Relaxed structures from a DFT study of interstitial He at the 1/2⟨111⟩ edge dislocation in W (Im-3m)

They can include metastable forms and reference structures, such as a clean host or a free molecule. Learned potentials proposed many of the starting structures, and made any amorphous part.

The defect in the dipole's cell (HeW609), relaxed in PBEsol with the first 430 atoms held:
610
Lattice="39.8148 0 0 0.4843 31.2347 -2.5757 0 0 7.7272" pbc="T T T"
W 19.298 15.622 -1.289
W 0.711 15.689 -1.291
W 3.355 15.82 -1.294
W 16.659 15.759 -1.286
W 6.01 15.929 -1.294
W 14.012 15.882 -1.284
W 8.679 15.984 -1.291
W 11.351 15.967 -1.287
W 0.592 20.234 -1.29
W 3.272 20.339 -1.292
W 16.762 20.297 -1.286
W 5.967 20.417 -1.292
W 11.377 20.444 -1.288
W 14.076 20.389 -1.286
W 8.672 20.455 -1.29
W 0.388 24.712 -1.285
W 3.152 24.807 -1.289
W 16.925 24.777 -1.291
W 5.909 24.88 -1.291
W 8.663 24.918 -1.29
W 11.415 24.911 -1.289
W 14.168 24.861 -1.289
W 40.011 29.091 -1.287
W 3.028 29.21 -1.289
W 17.08 29.177 -1.29
W 5.849 29.31 -1.29
W 14.257 29.289 -1.29
W 8.653 29.368 -1.291
W 11.45 29.361 -1.29
W 5.374 9.097 -0.057
W 7.901 9.272 -0.063
W 0.574 0.068 -0.001
W 17.627 0.074 -0.002
W 3.426 0.197 -0.001
W 14.772 0.211 -0.003
W 6.273 0.311 -0.003
W 11.928 0.324 0
W 9.102 0.365 -0.002
W 26.237 4.12 -0.001
W 29.012 4.095 0
W 31.789 4.123 0.001
W 23.455 4.192 0
W 34.573 4.195 0
W 20.657 4.295 0.002
W 37.372 4.295 -0.003
W 0.37 4.408 -0.006
W 17.84 4.415 0.005
W 3.21 4.536 -0.01
W 14.991 4.553 0.006
W 6.105 4.687 -0.01
W 12.079 4.715 -0.001
W 9.093 4.819 0
W 23.569 8.638 -0.002
W 26.292 8.576 -0.002
W 29.019 8.553 -0.001
W 31.748 8.574 0.001
W 34.474 8.634 0.002
W 20.855 8.729 0.001
W 37.193 8.722 -0.002
W 18.154 8.838 0.008
W 39.901 8.827 -0.008
W 2.76 8.949 -0.023
W 15.489 8.968 0.026
W 10.375 9.293 0.041
W 29.024 13.022 -0.001
W 31.713 13.048 0.002
W 23.664 13.137 -0.005
W 26.338 13.055 -0.004
W 34.39 13.124 0.003
W 37.052 13.234 0.002
W 21.007 13.252 -0.003
W 18.364 13.384 -0.001
W 39.701 13.363 0
W 2.523 13.502 -0.004
W 15.731 13.528 0.002
W 5.157 13.643 -0.005
W 7.801 13.742 -0.004
W 13.098 13.666 0.002
W 10.452 13.753 0
W 18.472 17.949 0.001
W 39.592 17.923 -0.003
W 2.43 18.047 -0.005
W 5.097 18.148 -0.005
W 15.82 18.071 0.002
W 7.779 18.21 -0.003
W 10.468 18.217 0
W 13.151 18.166 0.002
W 39.41 22.452 0.003
W 2.308 22.552 -0.002
W 5.031 22.632 -0.004
W 15.933 22.578 -0.001
W 7.758 22.681 -0.003
W 10.486 22.687 -0.001
W 13.212 22.651 0
W 39.164 26.873 0.003
W 2.158 26.983 0
W 16.072 27.02 -0.002
W 4.952 27.076 -0.002
W 7.733 27.134 -0.003
W 10.508 27.145 -0.002
W 13.285 27.104 -0.001
W 38.972 31.217 -0.001
W 12.895 9.13 0.063
W 7.845 6.914 1.249
W 36.509 2.071 1.286
W 19.623 2.152 1.289
W 39.346 2.193 1.285
W 2.385 2.325 1.284
W 16.77 2.29 1.288
W 13.895 2.44 1.286
W 5.261 2.468 1.286
W 8.141 2.579 1.282
W 11.014 2.568 1.288
W 28.098 6.325 1.287
W 30.85 6.332 1.288
W 22.591 6.436 1.289
W 25.346 6.362 1.287
W 33.605 6.383 1.288
W 19.829 6.534 1.292
W 36.365 6.465 1.286
W 17.058 6.646 1.3
W 39.13 6.564 1.281
W 2.091 6.674 1.271
W 4.908 6.789 1.259
W 14.248 6.765 1.31
W 11.331 6.902 1.325
W 25.418 10.831 1.284
W 28.12 10.79 1.286
W 30.826 10.796 1.288
W 33.528 10.847 1.29
W 22.728 10.913 1.284
W 36.219 10.936 1.29
W 20.054 11.022 1.287
W 38.894 11.047 1.287
W 17.401 11.149 1.293
W 1.731 11.175 1.279
W 4.355 11.326 1.27
W 14.775 11.3 1.302
W 6.958 11.479 1.267
W 9.565 11.543 1.288
W 12.173 11.461 1.306
W 36.124 15.464 1.291
W 20.178 15.576 1.285
W 38.766 15.598 1.287
W 1.592 15.734 1.284
W 17.539 15.714 1.289
W 14.896 15.844 1.292
W 4.239 15.86 1.281
W 12.24 15.945 1.29
W 6.899 15.955 1.283
W 9.57 15.986 1.287
W 1.483 20.271 1.284
W 17.653 20.261 1.288
W 4.169 20.369 1.283
W 6.868 20.435 1.285
W 12.278 20.431 1.289
W 14.973 20.361 1.29
W 9.574 20.457 1.287
W 1.309 24.746 1.289
W 4.072 24.835 1.286
W 15.086 24.836 1.286
W 6.828 24.898 1.285
W 9.58 24.921 1.286
W 12.332 24.899 1.287
W 1.141 29.131 1.288
W 18.025 29.135 1.285
W 3.97 29.246 1.286
W 6.786 29.336 1.285
W 12.383 29.343 1.285
W 15.196 29.255 1.286
W 9.586 29.374 1.285
W 3.644 8.994 2.544
W 6.228 9.16 2.504
W 8.746 9.3 2.54
W 18.579 0.028 2.575
W 1.525 0.112 2.575
W 4.377 0.238 2.574
W 15.724 0.166 2.573
W 7.218 0.338 2.571
W 12.874 0.291 2.574
W 10.042 0.362 2.574
W 27.163 4.106 2.575
W 29.937 4.099 2.576
W 32.716 4.143 2.576
W 24.384 4.164 2.575
W 35.505 4.226 2.575
W 21.591 4.258 2.577
W 38.308 4.331 2.572
W 1.313 4.449 2.568
W 18.781 4.373 2.579
W 15.946 4.505 2.583
W 4.167 4.583 2.566
W 7.089 4.737 2.574
W 13.058 4.661 2.581
W 10.076 4.81 2.566
W 24.476 8.614 2.573
W 27.2 8.563 2.574
W 29.928 8.555 2.576
W 32.656 8.59 2.577
W 21.758 8.696 2.575
W 35.381 8.661 2.577
W 19.052 8.8 2.581
W 38.098 8.755 2.572
W 0.982 8.865 2.564
W 16.375 8.921 2.593
W 13.754 9.07 2.625
W 11.222 9.255 2.642
W 27.232 13.038 2.573
W 29.921 13.024 2.576
W 24.554 13.105 2.571
W 32.607 13.068 2.578
W 21.891 13.211 2.572
W 35.28 13.158 2.579
W 19.244 13.339 2.574
W 37.936 13.276 2.577
W 0.766 13.408 2.574
W 16.608 13.479 2.577
W 3.401 13.55 2.571
W 13.976 13.623 2.578
W 6.037 13.683 2.571
W 11.336 13.732 2.577
W 8.685 13.758 2.573
W 37.831 17.834 2.575
W 19.353 17.905 2.576
W 0.66 17.966 2.572
W 16.705 18.033 2.577
W 3.317 18.084 2.57
W 14.043 18.138 2.578
W 5.99 18.174 2.571
W 8.675 18.219 2.573
W 11.364 18.205 2.576
W 0.498 22.487 2.577
W 16.838 22.548 2.574
W 3.215 22.581 2.572
W 14.12 22.63 2.576
W 5.939 22.653 2.572
W 8.667 22.688 2.573
W 11.395 22.68 2.575
W 40.102 26.911 2.577
W 3.09 27.016 2.574
W 17.005 26.986 2.572
W 5.88 27.1 2.573
W 8.658 27.144 2.573
W 11.433 27.137 2.574
W 14.212 27.08 2.574
W 37.07 31.13 2.574
W 20.015 31.216 2.575
W 3.022 6.712 3.841
W 5.87 6.835 3.829
W 5.223 11.382 3.842
W 7.826 11.514 3.846
W 34.625 1.996 3.863
W 20.57 2.109 3.864
W 37.454 2.111 3.861
W 0.48 2.236 3.86
W 17.724 2.243 3.864
W 3.342 2.372 3.86
W 14.856 2.39 3.862
W 6.223 2.512 3.862
W 11.973 2.532 3.86
W 9.099 2.584 3.859
W 26.263 6.345 3.862
W 29.015 6.322 3.863
W 31.768 6.345 3.864
W 23.51 6.408 3.863
W 34.524 6.407 3.863
W 20.75 6.499 3.866
W 37.286 6.497 3.86
W 0.238 6.599 3.854
W 17.984 6.607 3.872
W 15.193 6.724 3.884
W 8.96 6.919 3.85
W 12.319 6.864 3.899
W 26.318 10.813 3.861
W 29.022 10.786 3.862
W 31.728 10.808 3.864
W 23.624 10.882 3.859
W 34.427 10.874 3.866
W 20.943 10.983 3.861
W 37.113 10.971 3.865
W 18.283 11.105 3.866
W 39.78 11.088 3.86
W 2.609 11.222 3.852
W 15.648 11.246 3.874
W 13.041 11.413 3.883
W 10.437 11.53 3.874
W 21.058 15.53 3.86
W 37.005 15.508 3.865
W 39.646 15.643 3.862
W 18.419 15.668 3.863
W 2.473 15.778 3.858
W 15.778 15.802 3.867
W 5.124 15.897 3.857
W 13.127 15.916 3.867
W 7.788 15.974 3.86
W 10.46 15.981 3.864
W 39.518 20.195 3.863
W 2.377 20.306 3.859
W 15.868 20.331 3.865
W 5.068 20.395 3.859
W 7.77 20.447 3.861
W 13.178 20.412 3.865
W 10.476 20.453 3.863
W 2.231 24.778 3.863
W 16.005 24.808 3.861
W 4.99 24.859 3.861
W 7.746 24.911 3.861
W 10.498 24.919 3.862
W 13.25 24.882 3.862
W 39.063 29.049 3.864
W 2.086 29.171 3.863
W 16.137 29.217 3.861
W 4.91 29.28 3.861
W 13.319 29.319 3.861
W 7.72 29.356 3.861
W 10.518 29.371 3.861
W 16.676 0.12 5.149
W 5.325 0.277 5.149
W 13.822 0.253 5.149
W 8.161 0.356 5.148
W 36.438 4.259 5.149
W 39.246 4.369 5.146
W 2.259 4.491 5.142
W 5.133 4.634 5.141
W 11.078 4.768 5.137
W 25.384 8.593 5.149
W 39.001 8.79 5.146
W 1.873 8.905 5.135
W 4.513 9.043 5.108
W 7.064 9.223 5.073
W 28.128 13.027 5.149
W 25.445 13.078 5.147
W 22.777 13.173 5.147
W 20.125 13.295 5.148
W 1.645 13.455 5.149
W 4.278 13.598 5.146
W 6.918 13.717 5.147
W 38.711 17.879 5.149
W 1.544 18.008 5.147
W 4.206 18.118 5.146
W 6.884 18.195 5.147
W 4.122 22.608 5.147
W 6.848 22.669 5.148
W 17.939 26.949 5.147
W 6.806 27.119 5.148
W 9.583 27.148 5.149
W 15.141 27.052 5.149
W 39.438 0.025 5.15
W 2.475 0.155 5.151
W 10.984 0.347 5.151
W 25.311 4.14 5.151
W 28.088 4.098 5.151
W 30.863 4.108 5.152
W 22.524 4.224 5.152
W 33.644 4.167 5.151
W 19.72 4.334 5.154
W 16.896 4.459 5.158
W 14.028 4.606 5.156
W 8.095 4.783 5.159
W 28.11 8.556 5.15
W 30.838 8.562 5.152
W 33.565 8.611 5.153
W 22.663 8.666 5.15
W 36.287 8.69 5.151
W 19.952 8.763 5.154
W 17.263 8.878 5.163
W 14.616 9.017 5.187
W 12.057 9.2 5.225
W 9.556 9.3 5.156
W 30.817 13.033 5.152
W 33.499 13.094 5.154
W 36.167 13.195 5.154
W 38.819 13.319 5.152
W 17.486 13.431 5.151
W 14.854 13.577 5.154
W 12.218 13.703 5.154
W 9.568 13.762 5.15
W 17.589 17.992 5.153
W 14.932 18.106 5.154
W 9.572 18.221 5.15
W 12.259 18.189 5.153
W 1.403 22.52 5.151
W 15.027 22.606 5.151
W 9.577 22.69 5.15
W 12.304 22.668 5.151
W 1.223 26.947 5.152
W 4.022 27.047 5.15
W 12.358 27.123 5.15
W 38.021 31.173 5.15
W 35.567 2.032 6.438
W 21.515 2.067 6.44
W 18.675 2.197 6.44
W 38.399 2.151 6.436
W 1.431 2.28 6.436
W 15.814 2.339 6.439
W 4.301 2.42 6.437
W 12.933 2.49 6.436
W 7.182 2.55 6.436
W 10.057 2.582 6.439
W 27.181 6.332 6.438
W 29.933 6.325 6.439
W 24.428 6.383 6.439
W 32.686 6.362 6.44
W 35.444 6.435 6.438
W 21.671 6.467 6.441
W 38.208 6.53 6.435
W 1.163 6.636 6.426
W 18.907 6.569 6.446
W 3.961 6.749 6.413
W 6.849 6.882 6.393
W 27.219 10.799 6.437
W 29.924 10.788 6.439
W 32.629 10.825 6.441
W 21.835 10.947 6.436
W 24.52 10.855 6.435
W 35.324 10.903 6.442
W 38.005 11.008 6.439
W 0.849 11.131 6.433
W 19.167 11.063 6.44
W 16.523 11.196 6.447
W 3.483 11.273 6.424
W 6.089 11.435 6.417
W 8.694 11.537 6.429
W 35.241 15.422 6.443
W 37.886 15.553 6.44
W 16.128 6.685 6.456
W 13.293 6.811 6.466
W 10.273 6.922 6.451
W 13.906 11.357 6.457
W 11.304 11.501 6.455
W 27.284 19.74 -1.303
W 29.901 19.703 -1.285
W 32.506 19.812 -1.28
W 24.678 19.878 -1.299
W 22.064 20.043 -1.292
W 35.115 19.97 -1.283
W 37.748 20.11 -1.288
W 19.424 20.179 -1.288
W 25.261 24.427 -1.289
W 31.837 24.359 -1.262
W 34.67 24.494 -1.278
W 22.443 24.558 -1.294
W 37.445 24.606 -1.282
W 19.681 24.675 -1.292
W 28.547 28.645 -1.29
W 31.425 28.698 -1.294
W 25.661 28.755 -1.273
W 34.313 28.837 -1.29
W 22.777 28.909 -1.282
W 19.917 29.05 -1.289
W 37.171 28.967 -1.288
W 28.298 24.317 -1.242
W 26.515 22.037 -0.051
W 26.375 17.533 -0.004
W 29.027 17.48 -0.003
W 31.68 17.525 -0.002
W 34.318 17.646 0
W 23.739 17.662 -0.002
W 21.109 17.81 0
W 36.951 17.787 -0.001
W 29.016 21.949 -0.002
W 31.526 22.022 0.036
W 23.96 22.221 -0.021
W 34.087 22.201 0.017
W 36.728 22.335 0.007
W 21.32 22.363 -0.006
W 18.639 22.48 -0.002
W 27.528 26.458 0.041
W 30.549 26.464 -0.04
W 24.551 26.64 0.006
W 33.501 26.628 0.001
W 21.69 26.789 -0.002
W 36.353 26.756 0.004
W 18.872 26.912 -0.002
W 27.615 30.888 0.001
W 30.435 30.883 0.002
W 24.775 30.991 0.004
W 33.272 30.971 -0.003
W 21.92 31.125 0.004
W 36.124 31.093 -0.002
W 29.923 24.276 1.223
W 25.279 1.922 1.289
W 28.078 1.868 1.289
W 30.873 1.887 1.288
W 22.459 2.027 1.289
W 33.685 1.965 1.288
W 25.468 15.324 1.282
W 28.136 15.26 1.285
W 30.808 15.269 1.288
W 33.473 15.346 1.291
W 22.817 15.439 1.283
W 28.15 19.698 1.272
W 30.765 19.731 1.294
W 25.545 19.823 1.274
W 33.371 19.866 1.296
W 22.939 19.993 1.282
W 35.989 20.019 1.29
W 20.307 20.136 1.287
W 38.632 20.152 1.287
W 26.23 24.364 1.264
W 32.805 24.412 1.289
W 23.381 24.519 1.274
W 35.6 24.532 1.3
W 20.599 24.637 1.283
W 38.365 24.642 1.293
W 17.842 24.745 1.284
W 29.503 28.641 1.291
W 26.62 28.703 1.297
W 32.386 28.738 1.282
W 23.738 28.855 1.296
W 35.267 28.881 1.286
W 20.867 29.005 1.288
W 38.12 29.01 1.288
W 27.349 21.959 2.527
W 24.819 22.169 2.547
W 27.258 17.505 2.572
W 29.912 17.482 2.574
W 24.617 17.616 2.573
W 32.559 17.562 2.574
W 35.195 17.693 2.576
W 21.986 17.761 2.575
W 29.852 21.906 2.582
W 32.367 22.089 2.603
W 34.96 22.248 2.59
W 22.203 22.317 2.565
W 19.535 22.442 2.573
W 37.619 22.374 2.581
W 28.554 26.421 2.573
W 31.558 26.522 2.563
W 25.521 26.579 2.58
W 22.632 26.746 2.572
W 34.458 26.674 2.578
W 37.294 26.798 2.579
W 19.809 26.873 2.573
W 25.725 30.945 2.58
W 28.556 30.869 2.578
W 31.378 30.903 2.577
W 34.222 31.01 2.572
W 22.872 31.079 2.58
He 28.709 24.02 3.611
W 26.413 19.774 3.847
W 26.214 1.897 3.865
W 29.009 1.867 3.865
W 31.808 1.908 3.864
W 23.401 1.989 3.866
W 26.356 15.296 3.859
W 29.026 15.256 3.862
W 31.698 15.288 3.865
W 23.7 15.398 3.858
W 34.357 15.383 3.867
W 29.026 19.689 3.861
W 31.638 19.766 3.875
W 23.81 19.938 3.854
W 34.241 19.921 3.869
W 21.187 20.091 3.862
W 36.867 20.066 3.865
W 18.539 20.22 3.864
W 27.023 24.319 3.93
W 31.011 24.298 3.879
W 24.27 24.473 3.856
W 33.737 24.456 3.875
W 21.517 24.597 3.855
W 36.527 24.569 3.872
W 18.76 24.711 3.86
W 39.285 24.677 3.867
W 27.591 28.65 3.863
W 30.468 28.652 3.866
W 24.697 28.803 3.871
W 33.35 28.788 3.859
W 36.22 28.925 3.863
W 21.821 28.958 3.866
W 18.97 29.093 3.862
W 28.142 17.487 5.147
W 30.795 17.501 5.15
W 25.495 17.572 5.149
W 33.439 17.601 5.15
W 22.861 17.711 5.149
W 28.19 21.922 5.132
W 25.67 22.096 5.115
W 23.085 22.269 5.138
W 20.428 22.403 5.147
W 29.527 26.395 5.143
W 20.746 26.832 5.149
W 35.173 31.051 5.148
W 36.072 17.74 5.151
W 20.23 17.857 5.152
W 30.679 21.984 5.18
W 33.221 22.146 5.179
W 35.842 22.294 5.16
W 38.514 22.412 5.155
W 17.737 22.514 5.15
W 26.485 26.541 5.187
W 32.538 26.585 5.163
W 23.585 26.697 5.157
W 35.407 26.716 5.155
W 38.233 26.837 5.155
W 26.672 30.912 5.152
W 29.495 30.868 5.151
W 32.325 30.935 5.151
W 23.825 31.033 5.156
W 20.968 31.172 5.153
W 27.147 1.879 6.44
W 29.941 1.873 6.44
W 32.746 1.934 6.439
W 24.341 1.954 6.44
W 27.245 15.275 6.436
W 29.917 15.258 6.439
W 32.586 15.315 6.442
W 24.582 15.359 6.433
W 21.936 15.483 6.435

The defect in the perfect supercell (HeW216), relaxed in PBEsol with the first 28 atoms held:
217
Lattice="21.8559 0 0 10.9279 20.0759 3.8636 0 0 7.7272" pbc="T T T"
W 13.66 0 0
W 14.571 0 2.576
W 11.839 13.384 2.576
W 14.571 13.384 2.576
W 13.66 2.231 3.864
W 13.66 6.692 3.864
W 13.66 11.153 3.864
W 19.124 15.615 3.864
W 30.052 15.615 3.864
W 12.749 0 5.152
W 12.749 13.384 5.152
W 15.481 13.384 5.152
W 23.677 17.845 5.152
W 26.409 17.845 5.152
W 14.571 11.153 6.439
W 20.035 15.615 6.439
W 13.66 4.461 7.727
W 13.66 8.923 7.727
W 10.928 13.384 7.727
W 13.66 13.384 7.727
W 16.392 13.384 7.727
W 21.856 17.845 7.727
W 24.588 17.845 7.727
W 27.32 17.845 7.727
W 12.749 11.153 9.015
W 29.141 15.615 9.015
W 22.767 17.845 10.303
W 25.499 17.845 10.303
W 10.931 -0.001 0
W 16.39 -0.002 0
W 1.81 2.205 1.302
W 4.561 2.219 1.29
W 7.289 2.228 1.287
W 10.021 2.23 1.288
W 12.751 2.23 1.288
W 15.479 2.23 1.287
W 18.207 2.229 1.287
W 20.935 2.228 1.288
W 4.557 6.694 1.301
W 7.289 6.696 1.291
W 10.02 6.693 1.288
W 12.75 6.692 1.288
W 23.673 6.706 1.291
W 11.841 -0.001 2.576
W 17.3 -0.002 2.576
W 3.643 4.454 2.593
W 6.389 4.46 2.568
W 9.114 4.46 2.576
W 11.841 4.462 2.575
W 14.57 4.461 2.576
W 17.294 4.462 2.573
W 20.022 4.461 2.569
W 22.739 4.459 2.567
W 6.377 8.928 2.577
W 9.109 8.925 2.576
W 11.84 8.923 2.576
W 14.57 8.924 2.575
W 17.3 8.924 2.575
W 20.032 8.926 2.575
W 22.765 8.928 2.578
W 25.5 8.934 2.579
W 9.108 13.385 2.576
W 17.303 13.384 2.577
W 20.033 13.386 2.576
W 22.766 13.389 2.577
W 25.499 13.39 2.577
W 28.232 13.388 2.576
W 2.737 2.217 3.866
W 5.481 2.21 3.857
W 8.207 2.225 3.861
W 10.934 2.229 3.864
W 16.389 2.229 3.863
W 19.115 2.229 3.862
W 21.841 2.213 3.86
W 5.469 6.705 3.867
W 8.203 6.695 3.862
W 10.931 6.693 3.864
W 16.388 6.693 3.863
W 19.117 6.694 3.861
W 21.844 6.702 3.857
W 24.583 6.7 3.864
W 8.198 11.156 3.864
W 10.929 11.154 3.864
W 16.391 11.154 3.863
W 19.123 11.154 3.865
W 21.853 11.157 3.864
W 24.587 11.162 3.865
W 27.323 11.164 3.862
W 10.928 15.613 3.865
W 13.66 15.613 3.864
W 16.392 15.613 3.864
W 21.856 15.616 3.864
W 24.587 15.617 3.864
W 27.32 15.616 3.864
W 10.925 20.07 3.867
W 13.66 20.067 3.867
W 16.393 20.072 3.863
W 19.128 20.073 3.863
W 30.049 20.074 3.864
W 4.675 4.413 5.083
W 23.558 4.413 5.07
W 18.202 4.462 5.149
W 20.914 4.459 5.146
W 23.671 8.937 5.149
W 26.417 8.948 5.148
W 10.02 -0.001 5.152
W 15.48 0 5.152
W 7.314 4.457 5.15
W 10.028 4.462 5.152
W 12.752 4.461 5.152
W 15.478 4.461 5.152
W 7.292 8.928 5.154
W 10.02 8.925 5.152
W 12.75 8.924 5.151
W 15.48 8.923 5.151
W 18.21 8.925 5.151
W 20.943 8.924 5.153
W 7.288 13.387 5.152
W 10.018 13.385 5.152
W 18.213 13.385 5.152
W 20.945 13.386 5.152
W 23.677 13.387 5.152
W 26.41 13.391 5.151
W 10.016 17.842 5.152
W 12.749 17.841 5.152
W 15.482 17.841 5.152
W 18.215 17.843 5.151
W 20.947 17.845 5.152
W 29.14 17.845 5.152
He 3.17 5.011 6.105
W 3.643 2.218 6.445
W 6.387 2.22 6.444
W 9.113 2.228 6.44
W 11.841 2.229 6.44
W 14.57 2.23 6.44
W 17.297 2.23 6.439
W 20.026 2.224 6.438
W 22.761 2.22 6.448
W 6.39 6.693 6.44
W 9.113 6.692 6.44
W 11.841 6.694 6.44
W 14.569 6.693 6.44
W 17.298 6.694 6.439
W 20.025 6.697 6.436
W 22.756 6.696 6.441
W 6.376 11.161 6.439
W 9.109 11.155 6.441
W 11.839 11.154 6.439
W 17.301 11.154 6.44
W 20.033 11.155 6.44
W 22.765 11.159 6.441
W 25.499 11.166 6.441
W 9.107 15.614 6.441
W 11.838 15.613 6.44
W 14.571 15.613 6.44
W 17.303 15.613 6.44
W 22.766 15.616 6.44
W 25.498 15.617 6.44
W 28.232 15.616 6.44
W 11.835 20.067 6.444
W 14.573 20.067 6.442
W 17.307 20.067 6.437
W 20.039 20.073 6.437
W 30.958 20.071 6.439
W 25.538 6.832 6.471
W 5.47 4.461 7.732
W 8.204 4.46 7.73
W 10.932 4.461 7.728
W 16.388 4.462 7.727
W 19.113 4.461 7.722
W 21.839 4.46 7.716
W 5.476 8.939 7.736
W 8.199 8.926 7.728
W 10.931 8.923 7.728
W 16.39 8.924 7.727
W 19.12 8.924 7.727
W 21.852 8.929 7.728
W 24.584 8.948 7.737
W 8.197 13.386 7.728
W 19.124 13.384 7.728
W 21.855 13.388 7.727
W 24.588 13.39 7.729
W 27.321 13.389 7.728
W 10.927 17.842 7.729
W 13.66 17.841 7.729
W 16.392 17.841 7.728
W 19.126 17.843 7.728
W 30.051 17.844 7.729
W 2.694 4.415 7.865
W 15.479 6.694 9.014
W 18.209 6.693 9.014
W 20.938 6.693 9.014
W 7.289 11.158 9.016
W 10.019 11.154 9.015
W 15.481 11.154 9.015
W 18.212 11.155 9.015
W 20.944 11.156 9.017
W 23.674 11.163 9.019
W 26.41 11.161 9.017
W 10.017 15.613 9.016
W 12.749 15.613 9.016
W 15.481 15.612 9.016
W 18.213 15.614 9.015
W 20.945 15.615 9.016
W 23.677 15.617 9.015
W 26.41 15.617 9.015
W 12.746 20.068 9.017
W 15.484 20.069 9.016
W 18.218 20.071 9.015
W 29.139 20.073 9.015
W 31.869 20.072 9.018
W 11.838 17.842 10.304
W 14.571 17.842 10.304
W 17.303 17.843 10.303
W 20.036 17.844 10.303
W 28.229 17.845 10.303
W 30.961 17.842 10.305
